Relaxed crystal structures

Ti4MoCo (Cmmm), relaxed in PBEsol:
{"group": "Cmmm", "cell": {"a": 4.324, "b": 9.474, "c": 4.314}, "sites": [["Ti", "4i", 0, 0.3449, 0], ["Ti", "4j", 0, 0.1542, 0.5], ["Mo", "2a", 0, 0, 0], ["Co", "2c", 0.5, 0, 0.5]]}
